Relaxed point defects in Ba2HfTiO6 (Fm-3m)

Each is one defect in a periodic cell, named by the atoms that it adds and removes. Nearby atoms may have rearranged, and its site needn't be the most stable one. Unless it was free, the lattice is the bulk crystal's, which may come from another functional.

Ti in place of one O atom (Ba12Hf6O35Ti7, charge +6), loosely relaxed in r2SCAN:
60
Lattice="8.1641 4.082 -4.082 4.082 -8.1641 -4.082 -4.082 -4.082 -8.1641" pbc="T T T"
Ba 6.1 -6.102 -14.28
O 6.164 -8.267 -12.349
Hf 4.069 -8.141 -12.283
O 8.085 -6.194 -12.256
O 4.1 -6.121 -12.266
O 4.045 -2.134 -12.286
O 1.975 -8.1 -12.196
Ti 4.047 -4.14 -12.215
O 6.018 -4.079 -12.234
Hf 8.032 -4.085 -12.191
O 4.817 -0.031 -10.62
O -0.068 -8.189 -10.271
O 4.03 -4.12 -10.255
O 4.124 -8.178 -10.167
Ba 2.116 -6.163 -10.245
Ba 6.11 -6.152 -10.231
O 8.156 -4.103 -10.154
Ba 2.056 -2.041 -10.214
O -0.036 -4.093 -10.124
Ba 6.095 -2.219 -10.133
Ba 2.03 -9.711 -9.677
Hf 11.962 -4.277 -8.355
Ti 0.314 -4.26 -8.309
Ti 4.236 -8.102 -8.169
O 4.083 -6.178 -8.178
O -0.059 -6.052 -8.187
O 8.22 -6.095 -8.188
Hf 4.147 -4.073 -8.153
O 6.174 -4.099 -8.189
Ti 8.109 -4.054 -8.178
O -0.462 -2.27 -8.176
O 8.119 -2.102 -8.222
O 4.09 -1.99 -8.214
O 2.022 -8.073 -8.069
O 2.047 -4.06 -8.103
O 10.114 -3.996 -8.097
O 6.025 0.041 -8.109
Hf 8.124 -0.023 -8.11
Ti 4.1 -0.041 -7.997
Ti -1.962 -3.21 -7.418
O -0.513 -4.066 -6.438
Ba 6.157 -6.012 -6.347
O 4.133 -8.209 -6.201
O 8.136 -4.116 -6.178
O 4.036 -0.041 -6.163
Ba 2.062 -6.138 -6.117
O 4.101 -4.112 -6.069
Ba 2.027 -2.037 -6.093
Ba 6.151 -2.049 -6.113
O 8.156 -0.047 -6.117
Ba 6.06 1.985 -6.142
O 4.771 -6.458 -4.168
O 2.063 -4.17 -4.173
Ti 4.133 -3.918 -4.098
O 4.038 -2.086 -4.087
O 0.034 -2.022 -4.104
O 2.019 0.006 -4.075
Hf 4.119 0.043 -4.073
O 6.154 -0.049 -4.084
Ba 2.005 -2.164 -2.129
